Relaxed crystal structures

LiFeSnO4 (Imma), relaxed in r2SCAN+U:
{"group": "Imma", "cell": {"a": 5.987, "b": 6.227, "c": 8.638}, "sites": [["Li", "4e", 0, 0.25, 0.6293], ["Fe", "4c", 0.25, 0.25, 0.25], ["Sn", "4a", 0, 0, 0], ["O", "8h", 0, 0.0277, 0.2376], ["O", "8i", 0.2313, 0.25, 0.0101]]}

Ba2YFeO6 (Fm-3m), relaxed in r2SCAN+U:
{"group": "Fm-3m", "cell": {"a": 8.201}, "sites": [["Ba", "8c", 0.25, 0.25, 0.25], ["Y", "4b", 0.5, 0.5, 0.5], ["Fe", "4a", 0, 0, 0], ["O", "24e", 0.2292, 0, 0]]}

KBaFe2O6 (R-3m), relaxed in r2SCAN+U:
{"group": "R-3m", "cell": {"a": 5.653, "c": 27.427}, "sites": [["Ba", "6c", 0, 0, 0.285], ["K", "6c", 0, 0, 0.1301], ["Fe", "3a", 0, 0, 0], ["Fe", "3b", 0, 0, 0.5], ["Fe", "6c", 0, 0, 0.4084], ["O", "18h", 0.4764, 0.5236, 0.1231], ["O", "18h", 0.4936, 0.5064, 0.2933]]}

KBaFe2O6 (R-3m), relaxed in r2SCAN:
{"group": "R-3m", "cell": {"a": 5.646, "c": 27.208}, "sites": [["Ba", "6c", 0, 0, 0.284], ["K", "6c", 0, 0, 0.1309], ["Fe", "3a", 0, 0, 0], ["Fe", "3b", 0, 0, 0.5], ["Fe", "6c", 0, 0, 0.4081], ["O", "18h", 0.4758, 0.5242, 0.123], ["O", "18h", 0.4929, 0.5071, 0.293]]}

BaFeO3 (R3m), relaxed in r2SCAN:
{"group": "R3m", "cell": {"a": 5.692, "c": 27.819}, "sites": [["Ba", "3a", 0, 0, 0.2873], ["Ba", "3a", 0, 0, 0.7133], ["Ba", "3a", 0, 0, 0.1292], ["Ba", "3a", 0, 0, 0.8745], ["Fe", "3a", 0, 0, 0.0042], ["Fe", "3a", 0, 0, 0.4063], ["Fe", "3a", 0, 0, 0.4999], ["Fe", "3a", 0, 0, 0.592], ["O", "9b", 0.1647, 0.8353, 0.0411], ["O", "9b", 0.4822, 0.5178, 0.1292], ["O", "9b", 0.188, 0.812, 0.2115], ["O", "9b", 0.4913, 0.5087, 0.2923]]}
